Relaxed structures from a DFT study of these cases:
- tricarbonyl(trimethylenemethane)ruthenium adsorbed on a full inhibitor layer of benzenethiol (bound by PhSH → C6H5S* + ½ H2; 2.8 per nm²) on bare TiN(100)
- the reaction Ru(tmm)(CO)3 → Ru(tmm)(CO)2* + CO* (Ru(tmm)(CO)3 = tricarbonyl(trimethylenemethane)ruthenium) at a full inhibitor layer of benzenethiol (bound by PhSH → C6H5S* + ½ H2; 2.8 per nm²) on bare TiN(100)
- the reaction [C6H5S]* + Ru(tmm)(CO)3 → [C6H5S]Ru(tmm)(CO)2* + CO (Ru(tmm)(CO)3 = tricarbonyl(trimethylenemethane)ruthenium) at a full inhibitor layer of benzenethiol (bound by PhSH → C6H5S* + ½ H2; 2.8 per nm²) on bare TiN(100)
- tricarbonyl(trimethylenemethane)ruthenium adsorbed on a full inhibitor layer of benzenethiol (bound by PhSH → C6H5S* + ½ H2; 2.8 per nm²), less one molecule per cell, on bare TiN(100)
- the reaction Ru(tmm)(CO)3 → Ru(tmm)(CO)2* + CO* (Ru(tmm)(CO)3 = tricarbonyl(trimethylenemethane)ruthenium) at a full inhibitor layer of benzenethiol (bound by PhSH → C6H5S* + ½ H2; 2.8 per nm²), less one molecule per cell, on bare TiN(100)
- the reaction [C6H5S]* + Ru(tmm)(CO)3 → [C6H5S]Ru(tmm)(CO)2* + CO (Ru(tmm)(CO)3 = tricarbonyl(trimethylenemethane)ruthenium) at a full inhibitor layer of benzenethiol (bound by PhSH → C6H5S* + ½ H2; 2.8 per nm²), less one molecule per cell, on bare TiN(100)

They can include metastable forms and reference structures, such as a clean host or a free molecule. Learned potentials proposed many of the starting structures, and made any amorphous part.

A slab (C30H25N80S5Ti80), relaxed in r2SCAN+rVV10 with the first 80 atoms held:
220
Lattice="13.3585 0 0 0 13.3585 0 0 0 27.5" pbc="T T F"
N 0 0 6
N 6.679 0 6
Ti 4.676 0.668 6
Ti 11.355 0.668 6
N 2.672 1.336 6
N 9.351 1.336 6
Ti 0.668 2.004 6
Ti 7.347 2.004 6
N 5.343 2.672 6
N 12.023 2.672 6
Ti 3.34 3.34 6
Ti 10.019 3.34 6
N 1.336 4.008 6
N 8.015 4.008 6
Ti 6.011 4.676 6
Ti 12.691 4.676 6
N 4.008 5.343 6
N 10.687 5.343 6
Ti 2.004 6.011 6
Ti 8.683 6.011 6
N 0 6.679 6
N 6.679 6.679 6
Ti 4.676 7.347 6
Ti 11.355 7.347 6
N 2.672 8.015 6
N 9.351 8.015 6
Ti 0.668 8.683 6
Ti 7.347 8.683 6
N 5.343 9.351 6
N 12.023 9.351 6
Ti 3.34 10.019 6
Ti 10.019 10.019 6
N 1.336 10.687 6
N 8.015 10.687 6
Ti 6.011 11.355 6
Ti 12.691 11.355 6
N 4.008 12.023 6
N 10.687 12.023 6
Ti 2.004 12.691 6
Ti 8.683 12.691 6
Ti 0 0 8.112
Ti 6.679 0 8.112
N 4.676 0.668 8.112
N 11.355 0.668 8.112
Ti 2.672 1.336 8.112
Ti 9.351 1.336 8.112
N 0.668 2.004 8.112
N 7.347 2.004 8.112
Ti 5.343 2.672 8.112
Ti 12.023 2.672 8.112
N 3.34 3.34 8.112
N 10.019 3.34 8.112
Ti 1.336 4.008 8.112
Ti 8.015 4.008 8.112
N 6.011 4.676 8.112
N 12.691 4.676 8.112
Ti 4.008 5.343 8.112
Ti 10.687 5.343 8.112
N 2.004 6.011 8.112
N 8.683 6.011 8.112
Ti 0 6.679 8.112
Ti 6.679 6.679 8.112
N 4.676 7.347 8.112
N 11.355 7.347 8.112
Ti 2.672 8.015 8.112
Ti 9.351 8.015 8.112
N 0.668 8.683 8.112
N 7.347 8.683 8.112
Ti 5.343 9.351 8.112
Ti 12.023 9.351 8.112
N 3.34 10.019 8.112
N 10.019 10.019 8.112
Ti 1.336 10.687 8.112
Ti 8.015 10.687 8.112
N 6.011 11.355 8.112
N 12.691 11.355 8.112
Ti 4.008 12.023 8.112
Ti 10.687 12.023 8.112
N 2.004 12.691 8.112
N 8.683 12.691 8.112
Ti 11.335 0.64 10.241
Ti 4.67 0.66 10.228
N 2.671 1.336 10.25
Ti 0.676 2.009 10.225
Ti 7.355 1.993 10.235
N 5.345 2.671 10.241
N 12.02 2.665 10.244
Ti 3.341 3.369 10.218
Ti 10.019 3.362 10.223
N 1.328 4.009 10.242
N 8.009 4.003 10.249
Ti 6.003 4.685 10.224
Ti 12.677 4.684 10.223
Ti 2.013 5.995 10.222
Ti 8.699 5.992 10.231
N 0.003 6.691 10.248
N 6.683 6.68 10.244
Ti 4.661 7.327 10.231
Ti 11.341 7.331 10.229
N 2.668 8.019 10.247
N 9.353 8.019 10.248
Ti 0.671 8.72 10.245
Ti 7.352 8.684 10.221
N 5.34 9.343 10.242
N 12.022 9.347 10.244
Ti 3.342 10.036 10.232
Ti 10.039 10.05 10.246
N 8.019 10.682 10.245
Ti 6.014 11.361 10.206
Ti 12.694 11.352 10.23
Ti 2.001 12.66 10.236
Ti 8.677 12.68 10.244
N 0.001 0.002 10.253
N 6.678 0 10.264
N 9.35 1.335 10.259
N 4.008 5.346 10.251
N 10.689 5.343 10.255
N 1.34 10.687 10.26
N 4.01 12.026 10.268
N 10.687 12.024 10.265
Ti 5.355 2.68 12.233
Ti 12.028 2.676 12.238
Ti 6.671 6.684 12.235
Ti 13.351 6.688 12.234
Ti 2.669 8.007 12.246
Ti 9.353 8.002 12.248
N 6.033 11.304 12.194
N 4.659 0.713 12.311
Ti 9.331 1.337 12.279
Ti 2.663 1.353 12.272
N 0.665 2.008 12.335
N 3.34 3.34 12.279
N 10.018 3.328 12.289
Ti 1.326 4.006 12.276
Ti 8.014 4.01 12.291
N 6.02 4.678 12.33
N 12.705 4.678 12.325
N 1.981 6.023 12.33
N 8.669 6.022 12.347
N 7.345 8.672 12.323
Ti 5.346 9.338 12.269
Ti 12.009 9.361 12.273
N 3.36 10.009 12.328
Ti 8.023 10.665 12.282
N 12.703 11.35 12.278
N 2.016 12.716 12.345
Ti 6.648 13.347 12.349
Ti -0.001 13.356 12.26
N 11.357 0.691 12.357
N 7.341 1.999 12.365
Ti 4.002 5.338 12.408
Ti 10.689 5.339 12.42
N 4.671 7.345 12.371
N 11.355 7.348 12.367
N 0.671 8.68 12.388
N 10.017 10.017 12.375
Ti 10.694 12.042 12.449
Ti 4.036 12.051 12.355
N 8.67 12.689 12.366
Ti 1.376 10.685 12.45
H 12.493 9.855 14.342
S 5.44 12.539 14.605
H 2.397 8.328 14.787
S 1.563 11.186 14.822
S 10.675 5.043 14.872
S 3.857 5.121 14.871
H 7.813 5.333 14.942
C 6.103 10.946 14.922
H 8.188 11.546 14.94
S 11.053 12.35 14.858
C 2.709 3.794 15.04
H 4.159 10.032 15.031
C 7.491 10.712 14.993
H 4.222 2.251 15.11
C 3.156 2.458 15.132
C 9.379 3.871 15.069
C 1.327 4.023 15.109
C 8.037 4.28 15.071
H 0.954 5.043 15.089
C 11.765 9.674 15.138
C 5.228 9.85 15.051
C 7.97 9.423 15.247
C 2.261 1.409 15.318
H 10.674 2.15 15.289
C 9.648 2.504 15.284
C 0.433 2.965 15.33
H 12.216 7.585 15.324
C 5.725 8.572 15.326
H 9.038 9.262 15.323
H 2.633 0.393 15.414
C 0.89 1.66 15.435
H 12.737 3.206 15.431
C 7.011 3.382 15.383
H 5.994 3.761 15.433
C 7.095 8.357 15.435
H 5.025 7.756 15.477
H 0.201 0.838 15.608
C 8.619 1.614 15.574
C 7.299 2.055 15.654
H 7.487 7.377 15.684
C 1.93 8.57 15.741
C 11.11 10.792 15.676
H 8.87 0.575 15.762
C 11.7 8.434 15.756
H 6.513 1.359 15.916
C 1.46 9.865 15.98
H 2.246 6.601 16.508
C 1.85 7.587 16.72
C 10.489 10.646 16.921
C 11.018 8.288 16.959
C 0.92 10.151 17.242
H 10.962 7.316 17.432
H 0.549 11.15 17.438
H 10.009 11.507 17.373
C 10.451 9.41 17.555
C 1.298 7.88 17.961
C 0.839 9.168 18.216
H 9.949 9.319 18.511
H 1.236 7.113 18.724
H 0.408 9.412 19.18

A slab (C30H25N80S5Ti80), relaxed in r2SCAN+rVV10 with the first 80 atoms held:
220
Lattice="13.3585 0 0 0 13.3585 0 0 0 27.5" pbc="T T F"
N 0 0 6
N 6.679 0 6
Ti 4.676 0.668 6
Ti 11.355 0.668 6
N 2.672 1.336 6
N 9.351 1.336 6
Ti 0.668 2.004 6
Ti 7.347 2.004 6
N 5.343 2.672 6
N 12.023 2.672 6
Ti 3.34 3.34 6
Ti 10.019 3.34 6
N 1.336 4.008 6
N 8.015 4.008 6
Ti 6.011 4.676 6
Ti 12.691 4.676 6
N 4.008 5.343 6
N 10.687 5.343 6
Ti 2.004 6.011 6
Ti 8.683 6.011 6
N 0 6.679 6
N 6.679 6.679 6
Ti 4.676 7.347 6
Ti 11.355 7.347 6
N 2.672 8.015 6
N 9.351 8.015 6
Ti 0.668 8.683 6
Ti 7.347 8.683 6
N 5.343 9.351 6
N 12.023 9.351 6
Ti 3.34 10.019 6
Ti 10.019 10.019 6
N 1.336 10.687 6
N 8.015 10.687 6
Ti 6.011 11.355 6
Ti 12.691 11.355 6
N 4.008 12.023 6
N 10.687 12.023 6
Ti 2.004 12.691 6
Ti 8.683 12.691 6
Ti 0 0 8.112
Ti 6.679 0 8.112
N 4.676 0.668 8.112
N 11.355 0.668 8.112
Ti 2.672 1.336 8.112
Ti 9.351 1.336 8.112
N 0.668 2.004 8.112
N 7.347 2.004 8.112
Ti 5.343 2.672 8.112
Ti 12.023 2.672 8.112
N 3.34 3.34 8.112
N 10.019 3.34 8.112
Ti 1.336 4.008 8.112
Ti 8.015 4.008 8.112
N 6.011 4.676 8.112
N 12.691 4.676 8.112
Ti 4.008 5.343 8.112
Ti 10.687 5.343 8.112
N 2.004 6.011 8.112
N 8.683 6.011 8.112
Ti 0 6.679 8.112
Ti 6.679 6.679 8.112
N 4.676 7.347 8.112
N 11.355 7.347 8.112
Ti 2.672 8.015 8.112
Ti 9.351 8.015 8.112
N 0.668 8.683 8.112
N 7.347 8.683 8.112
Ti 5.343 9.351 8.112
Ti 12.023 9.351 8.112
N 3.34 10.019 8.112
N 10.019 10.019 8.112
Ti 1.336 10.687 8.112
Ti 8.015 10.687 8.112
N 6.011 11.355 8.112
N 12.691 11.355 8.112
Ti 4.008 12.023 8.112
Ti 10.687 12.023 8.112
N 2.004 12.691 8.112
N 8.683 12.691 8.112
N 0.005 0.001 10.249
Ti 11.342 0.649 10.216
Ti 4.661 0.665 10.248
N 2.667 1.327 10.248
Ti 0.676 2.009 10.223
Ti 7.335 2.001 10.242
N 12.02 2.668 10.239
Ti 3.345 3.348 10.2
Ti 10.021 3.367 10.231
N 1.327 4.008 10.238
N 8.013 4.003 10.248
Ti 6.009 4.673 10.224
Ti 12.672 4.686 10.217
Ti 2.013 5.99 10.236
Ti 8.704 6 10.234
N 0.002 6.688 10.246
N 6.685 6.68 10.244
Ti 4.667 7.34 10.229
Ti 11.333 7.326 10.247
N 2.67 8.015 10.247
Ti 0.677 8.716 10.231
Ti 7.365 8.688 10.232
N 5.344 9.347 10.248
N 12.022 9.345 10.247
Ti 3.335 10.044 10.232
Ti 10.034 10.044 10.223
N 8.015 10.686 10.245
Ti 5.999 11.357 10.229
Ti 12.696 11.356 10.226
Ti 2.01 12.651 10.239
Ti 8.68 12.677 10.231
N 6.672 0 10.266
N 9.345 1.339 10.252
N 5.341 2.67 10.262
N 4.011 5.342 10.254
N 10.687 5.344 10.258
N 9.354 8.019 10.252
N 1.335 10.686 10.261
N 4.011 12.027 10.265
N 10.689 12.027 10.256
Ti 12.024 2.677 12.23
N 3.293 3.318 12.196
Ti 0.001 6.68 12.236
Ti 6.676 6.685 12.228
Ti 2.674 7.991 12.241
Ti 0.003 13.353 12.248
Ti 6.648 -0.001 12.304
N 4.663 0.701 12.34
N 11.366 0.702 12.31
Ti 2.652 1.338 12.279
Ti 9.335 1.326 12.255
N 0.66 2.002 12.33
Ti 5.331 2.711 12.324
N 10.022 3.324 12.335
Ti 1.327 4 12.278
Ti 8.029 3.989 12.285
N 6.05 4.696 12.302
N 12.705 4.675 12.319
Ti 4.012 5.331 12.347
N 8.671 6.02 12.347
Ti 9.353 8.017 12.3
N 0.668 8.676 12.346
N 7.341 8.674 12.346
Ti 5.357 9.343 12.265
Ti 12.003 9.37 12.255
N 3.342 10.009 12.306
N 10.027 10.019 12.293
Ti 8.048 10.684 12.275
N 6.043 11.314 12.282
N 12.687 11.355 12.305
N 8.665 12.695 12.337
N 7.334 2.001 12.382
Ti 10.68 5.343 12.439
N 2 6.014 12.38
N 4.674 7.338 12.388
N 11.365 7.35 12.374
Ti 4.023 12.044 12.402
Ti 10.701 12.081 12.418
N 2.002 12.695 12.374
Ti 1.338 10.663 12.472
H 4.118 9.661 14.273
S 4.438 4.134 14.621
H 7.87 4.661 14.62
H 0.046 8.204 14.641
S 4.887 12.437 14.754
S 10.858 12.622 14.814
C 2.924 3.308 14.933
H 1.701 5.079 14.932
S 10.731 5.246 14.894
S 1.419 10.822 14.89
C 1.7 3.996 14.989
H 7.287 9.309 15.003
C 8.352 9.483 15.028
C 8.836 10.783 15.044
H 8.153 11.629 15.043
H 3.848 1.365 15.089
C 2.911 1.91 15.082
C 8.361 3.813 15.108
H 8.857 7.372 15.125
C 9.229 8.391 15.071
C 4.816 9.679 15.106
C 10.225 11.017 15.086
C 10.596 8.631 15.232
C 11.095 9.927 15.239
C 1.721 1.229 15.343
H 6.542 2.699 15.316
C 0.512 3.303 15.251
H 12.944 3.869 15.312
C 0.517 1.924 15.438
C 9.726 3.904 15.425
H 4.699 7.561 15.437
H 11.262 7.789 15.37
H 12.157 10.123 15.357
H 1.754 0.152 15.488
C 0.663 8.197 15.531
C 7.598 2.735 15.554
C 5.242 10.933 15.581
H 12.955 1.389 15.65
C 5.074 8.507 15.815
C 1.423 9.333 15.838
H 0.011 6.248 16.136
C 10.282 2.903 16.229
C 8.175 1.73 16.315
C 0.648 7.094 16.376
H 11.322 2.978 16.522
H 7.577 0.889 16.644
C 9.518 1.83 16.664
C 5.934 10.964 16.802
C 5.769 8.558 17.015
C 2.171 9.322 17.024
H 6.261 11.918 17.198
H 9.98 1.061 17.272
H 2.762 10.194 17.279
C 1.412 7.088 17.537
C 6.186 9.795 17.504
H 5.968 7.653 17.576
C 2.169 8.211 17.853
H 1.404 6.225 18.191
H 6.722 9.849 18.445
H 2.768 8.226 18.757

A slab (C37H31N80O3RuS5Ti80), relaxed in r2SCAN+rVV10 with the first 80 atoms held:
237
Lattice="13.3585 0 0 0 13.3585 0 0 0 27.5" pbc="T T F"
N 0 0 6
N 6.679 0 6
Ti 4.676 0.668 6
Ti 11.355 0.668 6
N 2.672 1.336 6
N 9.351 1.336 6
Ti 0.668 2.004 6
Ti 7.347 2.004 6
N 5.343 2.672 6
N 12.023 2.672 6
Ti 3.34 3.34 6
Ti 10.019 3.34 6
N 1.336 4.008 6
N 8.015 4.008 6
Ti 6.011 4.676 6
Ti 12.691 4.676 6
N 4.008 5.343 6
N 10.687 5.343 6
Ti 2.004 6.011 6
Ti 8.683 6.011 6
N 0 6.679 6
N 6.679 6.679 6
Ti 4.676 7.347 6
Ti 11.355 7.347 6
N 2.672 8.015 6
N 9.351 8.015 6
Ti 0.668 8.683 6
Ti 7.347 8.683 6
N 5.343 9.351 6
N 12.023 9.351 6
Ti 3.34 10.019 6
Ti 10.019 10.019 6
N 1.336 10.687 6
N 8.015 10.687 6
Ti 6.011 11.355 6
Ti 12.691 11.355 6
N 4.008 12.023 6
N 10.687 12.023 6
Ti 2.004 12.691 6
Ti 8.683 12.691 6
Ti 0 0 8.112
Ti 6.679 0 8.112
N 4.676 0.668 8.112
N 11.355 0.668 8.112
Ti 2.672 1.336 8.112
Ti 9.351 1.336 8.112
N 0.668 2.004 8.112
N 7.347 2.004 8.112
Ti 5.343 2.672 8.112
Ti 12.023 2.672 8.112
N 3.34 3.34 8.112
N 10.019 3.34 8.112
Ti 1.336 4.008 8.112
Ti 8.015 4.008 8.112
N 6.011 4.676 8.112
N 12.691 4.676 8.112
Ti 4.008 5.343 8.112
Ti 10.687 5.343 8.112
N 2.004 6.011 8.112
N 8.683 6.011 8.112
Ti 0 6.679 8.112
Ti 6.679 6.679 8.112
N 4.676 7.347 8.112
N 11.355 7.347 8.112
Ti 2.672 8.015 8.112
Ti 9.351 8.015 8.112
N 0.668 8.683 8.112
N 7.347 8.683 8.112
Ti 5.343 9.351 8.112
Ti 12.023 9.351 8.112
N 3.34 10.019 8.112
N 10.019 10.019 8.112
Ti 1.336 10.687 8.112
Ti 8.015 10.687 8.112
N 6.011 11.355 8.112
N 12.691 11.355 8.112
Ti 4.008 12.023 8.112
Ti 10.687 12.023 8.112
N 2.004 12.691 8.112
N 8.683 12.691 8.112
Ti 11.339 0.634 10.234
Ti 4.679 0.664 10.21
N 2.666 1.329 10.242
Ti 0.665 2.008 10.222
Ti 7.349 1.994 10.23
N 5.346 2.674 10.241
N 12.017 2.664 10.248
Ti 3.336 3.354 10.205
Ti 10.027 3.367 10.238
N 1.328 4.012 10.24
N 8.014 4.001 10.244
Ti 6.009 4.685 10.227
Ti 12.677 4.682 10.223
N 4.012 5.346 10.249
Ti 2.018 6.004 10.243
Ti 8.702 5.993 10.22
Ti 11.347 7.32 10.226
N 9.351 8.021 10.246
Ti 0.699 8.717 10.243
Ti 7.331 8.683 10.242
N 5.341 9.348 10.222
N 12.029 9.343 10.246
Ti 10.038 10.053 10.23
N 8.014 10.683 10.246
Ti 6 11.349 10.235
Ti 12.69 11.359 10.221
Ti 2.003 12.649 10.242
Ti 8.675 12.688 10.225
N 0.002 0.001 10.251
N 9.352 1.339 10.254
N 10.689 5.342 10.255
N 0.008 6.689 10.25
N 6.679 6.681 10.25
Ti 4.657 7.359 10.252
N 2.673 8.016 10.262
Ti 3.356 10.015 10.262
N 1.341 10.685 10.261
N 4.009 12.023 10.275
N 10.684 12.023 10.257
N 6.678 13.357 10.259
N 4.648 0.714 12.242
Ti 5.35 2.683 12.247
Ti 12.023 2.675 12.245
N 3.324 3.32 12.243
Ti -0.001 6.68 12.241
Ti 6.672 6.679 12.245
Ti 9.349 8.01 12.243
Ti 12.029 9.355 12.239
Ti 8.022 10.693 12.239
Ti 9.339 1.324 12.258
Ti 2.643 1.35 12.254
N 0.662 2.003 12.329
N 10.026 3.327 12.347
Ti 1.325 4.005 12.277
Ti 8.032 3.995 12.281
N 6.036 4.678 12.325
N 12.694 4.678 12.329
N 8.664 6.02 12.31
Ti 2.668 7.998 12.342
Ti 5.358 9.357 12.327
N 3.335 10.026 12.325
N 6.043 11.338 12.281
N 12.686 11.345 12.278
N 8.659 12.689 12.347
Ti 13.35 13.351 12.26
N 11.356 0.682 12.351
N 7.343 1.998 12.353
Ti 4.012 5.32 12.352
Ti 10.689 5.356 12.432
N 1.997 6.003 12.356
N 4.682 7.321 12.362
N 11.363 7.36 12.364
N 0.666 8.684 12.37
N 7.37 8.675 12.389
N 10.026 10.016 12.358
Ti 4.036 12.057 12.352
N 2.01 12.713 12.359
Ti 6.658 13.352 12.379
Ti 1.348 10.696 12.478
Ti 10.686 12.021 12.462
H 7.786 4.742 14.457
C 5.043 9.623 14.463
O 2.721 7.837 14.551
S 5.347 13.198 14.584
H 12.739 9.031 14.748
H 9.463 9.826 14.671
S 4.226 4.391 14.778
S 1.427 11.161 14.841
S 10.916 12.412 14.834
H 1.412 5.28 14.949
S 10.568 5.521 14.877
C 2.686 3.539 15.004
C 8.297 3.929 14.976
C 1.449 4.196 15.004
H 6.518 2.735 15.132
H 3.665 1.627 15.195
C 2.711 2.146 15.17
C 0.269 3.472 15.218
H 12.692 4.024 15.234
C 1.531 1.436 15.39
C 0.304 2.098 15.423
C 7.566 2.82 15.396
C 9.636 4.104 15.363
H 7.103 6.231 15.434
C 3.333 7.24 15.357
H 1.578 0.362 15.544
O 4.724 9.784 15.537
H 7.886 11.952 15.482
H 12.749 1.538 15.603
C 13.357 8.901 15.631
C 9.95 9.905 15.636
H 6.532 7.959 15.666
C 1.012 9.822 15.905
C 10.711 11.044 15.927
C 6.458 6.921 15.965
C 5.858 12.398 16.065
C 8.163 1.842 16.177
C 10.213 3.124 16.178
H 12.311 7.141 16.256
H 9.203 8.017 16.324
C 7.136 11.873 16.266
Ru 4.368 6.174 16.445
H 7.597 0.979 16.497
H 11.229 3.253 16.526
C 13.106 7.84 16.488
C 9.489 2.002 16.564
C 9.795 8.891 16.573
H 3.923 12.732 16.938
C 1.739 9.682 17.093
C 4.917 12.33 17.101
H 9.965 1.246 17.179
H 6.611 4.52 17.153
C 11.311 11.135 17.192
C 6.189 6.639 17.344
H 2.531 10.388 17.313
H 11.918 12.003 17.424
C 3.011 5.456 17.544
C 7.464 11.293 17.486
H 8.46 10.901 17.641
C 6.039 5.267 17.687
C 0.487 7.699 17.658
H 5.23 8.568 17.665
C 10.39 8.996 17.824
C 5.241 7.526 17.956
C 1.474 8.629 17.959
C 11.147 10.124 18.127
O 2.235 5.006 18.262
H 0.289 6.873 18.33
C 5.248 11.739 18.31
H 10.277 8.2 18.549
C 6.523 11.218 18.507
H 5.732 5.014 18.694
H 2.06 8.527 18.866
H 4.917 7.311 18.968
H 11.629 10.211 19.093
H 4.509 11.691 19.102
H 6.787 10.76 19.453

A slab (C36H31N80O2RuS5Ti80), relaxed in r2SCAN+rVV10 with the first 80 atoms held:
235
Lattice="13.3585 0 0 0 13.3585 0 0 0 27.5" pbc="T T F"
N 0 0 6
N 6.679 0 6
Ti 4.676 0.668 6
Ti 11.355 0.668 6
N 2.672 1.336 6
N 9.351 1.336 6
Ti 0.668 2.004 6
Ti 7.347 2.004 6
N 5.343 2.672 6
N 12.023 2.672 6
Ti 3.34 3.34 6
Ti 10.019 3.34 6
N 1.336 4.008 6
N 8.015 4.008 6
Ti 6.011 4.676 6
Ti 12.691 4.676 6
N 4.008 5.343 6
N 10.687 5.343 6
Ti 2.004 6.011 6
Ti 8.683 6.011 6
N 0 6.679 6
N 6.679 6.679 6
Ti 4.676 7.347 6
Ti 11.355 7.347 6
N 2.672 8.015 6
N 9.351 8.015 6
Ti 0.668 8.683 6
Ti 7.347 8.683 6
N 5.343 9.351 6
N 12.023 9.351 6
Ti 3.34 10.019 6
Ti 10.019 10.019 6
N 1.336 10.687 6
N 8.015 10.687 6
Ti 6.011 11.355 6
Ti 12.691 11.355 6
N 4.008 12.023 6
N 10.687 12.023 6
Ti 2.004 12.691 6
Ti 8.683 12.691 6
Ti 0 0 8.112
Ti 6.679 0 8.112
N 4.676 0.668 8.112
N 11.355 0.668 8.112
Ti 2.672 1.336 8.112
Ti 9.351 1.336 8.112
N 0.668 2.004 8.112
N 7.347 2.004 8.112
Ti 5.343 2.672 8.112
Ti 12.023 2.672 8.112
N 3.34 3.34 8.112
N 10.019 3.34 8.112
Ti 1.336 4.008 8.112
Ti 8.015 4.008 8.112
N 6.011 4.676 8.112
N 12.691 4.676 8.112
Ti 4.008 5.343 8.112
Ti 10.687 5.343 8.112
N 2.004 6.011 8.112
N 8.683 6.011 8.112
Ti 0 6.679 8.112
Ti 6.679 6.679 8.112
N 4.676 7.347 8.112
N 11.355 7.347 8.112
Ti 2.672 8.015 8.112
Ti 9.351 8.015 8.112
N 0.668 8.683 8.112
N 7.347 8.683 8.112
Ti 5.343 9.351 8.112
Ti 12.023 9.351 8.112
N 3.34 10.019 8.112
N 10.019 10.019 8.112
Ti 1.336 10.687 8.112
Ti 8.015 10.687 8.112
N 6.011 11.355 8.112
N 12.691 11.355 8.112
Ti 4.008 12.023 8.112
Ti 10.687 12.023 8.112
N 2.004 12.691 8.112
N 8.683 12.691 8.112
Ti 11.336 0.634 10.234
Ti 4.673 0.664 10.21
N 2.666 1.334 10.244
Ti 0.665 2.009 10.226
Ti 7.348 1.988 10.234
N 5.345 2.675 10.241
N 12.017 2.664 10.248
Ti 3.337 3.363 10.211
Ti 10.025 3.367 10.237
N 1.328 4.013 10.245
N 8.014 3.998 10.246
Ti 6.015 4.686 10.226
Ti 12.68 4.683 10.223
N 4.01 5.343 10.247
Ti 2.014 6.007 10.244
Ti 8.7 5.991 10.223
N 6.68 6.679 10.243
Ti 4.649 7.332 10.224
Ti 11.343 7.32 10.231
N 2.671 8.018 10.249
N 9.357 8.019 10.244
Ti 0.694 8.715 10.239
Ti 7.357 8.671 10.223
N 5.342 9.348 10.243
N 12.028 9.344 10.246
Ti 3.33 10.03 10.23
Ti 10.039 10.053 10.231
N 8.014 10.682 10.241
Ti 6.006 11.373 10.216
Ti 12.696 11.359 10.221
Ti 2.005 12.655 10.241
Ti 8.677 12.685 10.226
N 0.002 0.002 10.254
N 6.676 0 10.263
N 9.351 1.338 10.255
N 10.689 5.341 10.256
N 0.005 6.69 10.251
N 1.337 10.689 10.264
N 4.009 12.025 10.273
N 10.686 12.022 10.256
N 4.648 0.72 12.238
Ti 5.35 2.687 12.243
Ti 12.022 2.675 12.245
Ti 0 6.683 12.245
Ti 6.672 6.686 12.242
Ti 9.354 8.008 12.243
Ti 5.354 9.341 12.226
Ti 12.033 9.353 12.241
Ti 8.016 10.684 12.232
Ti 9.337 1.32 12.26
Ti 2.649 1.352 12.253
N 0.662 2.005 12.342
N 3.326 3.327 12.265
N 10.024 3.324 12.345
Ti 1.327 4.011 12.282
Ti 8.027 3.991 12.288
N 6.037 4.68 12.317
N 12.696 4.679 12.334
Ti 4.011 5.323 12.349
N 8.662 6.02 12.311
N 4.686 7.345 12.345
Ti 2.67 8.018 12.318
N 3.37 10.025 12.333
N 6.035 11.299 12.285
N 12.688 11.346 12.278
N 8.654 12.684 12.344
Ti 13.35 13.355 12.263
N 11.355 0.682 12.351
N 7.338 1.992 12.363
Ti 10.688 5.352 12.434
N 2 6.012 12.361
N 11.362 7.358 12.37
N 0.669 8.689 12.358
N 7.353 8.679 12.379
N 10.024 10.014 12.36
Ti 4.037 12.037 12.367
N 2.012 12.715 12.356
Ti 6.649 13.352 12.369
Ti 1.343 10.71 12.471
Ti 10.685 12.016 12.459
H 7.719 4.781 14.536
O 2.73 8.021 14.507
S 5.247 13.069 14.54
H 12.611 9.188 14.679
H 9.424 9.839 14.681
S 4.299 4.512 14.791
S 1.4 11.193 14.841
S 10.914 12.406 14.833
S 10.535 5.475 14.881
C 8.233 3.931 14.985
H 1.473 5.373 15.013
H 7.151 6.65 14.975
C 2.773 3.654 15.083
C 1.526 4.291 15.084
H 6.431 2.782 15.165
H 6.415 8.325 15.155
H 3.784 1.759 15.281
C 2.823 2.263 15.258
C 0.358 3.547 15.287
C 9.591 4.054 15.325
H 12.768 4.078 15.301
C 3.388 7.42 15.27
C 7.491 2.821 15.387
H 7.828 11.95 15.446
C 1.654 1.53 15.458
C 0.417 2.171 15.48
C 6.473 7.305 15.523
C 13.248 8.961 15.529
H 1.715 0.456 15.604
H 12.871 1.591 15.639
C 9.913 9.916 15.645
C 0.93 9.834 15.854
C 10.686 11.048 15.933
H 12.168 7.18 16.029
C 5.745 12.161 15.968
C 8.091 1.795 16.1
C 10.175 3.022 16.066
C 7.07 11.789 16.209
Ru 4.536 6.432 16.3
C 12.984 7.841 16.3
H 9.156 8.033 16.333
H 7.514 0.935 16.409
C 9.437 1.904 16.437
H 11.209 3.11 16.373
C 9.754 8.903 16.582
H 3.759 12.266 16.78
H 6.994 5.031 16.894
C 6.389 7.116 16.945
H 9.916 1.112 17
C 1.652 9.594 17.028
C 4.787 11.981 16.976
H 5.301 8.979 17.194
C 11.29 11.134 17.196
H 2.463 10.262 17.295
C 6.408 5.774 17.417
C 0.379 7.587 17.441
H 11.907 11.995 17.426
C 7.438 11.296 17.457
C 3.313 5.736 17.565
C 5.437 7.978 17.58
H 8.471 11.037 17.645
C 1.376 8.482 17.812
C 10.356 9.001 17.83
H 0.178 6.708 18.042
C 11.122 10.123 18.131
C 5.162 11.485 18.215
O 2.606 5.324 18.37
H 6.234 5.596 18.471
C 6.491 11.154 18.464
H 5.238 7.846 18.637
H 10.241 8.204 18.554
H 1.964 8.301 18.705
H 4.416 11.367 18.992
H 11.61 10.205 19.095
H 6.788 10.78 19.437
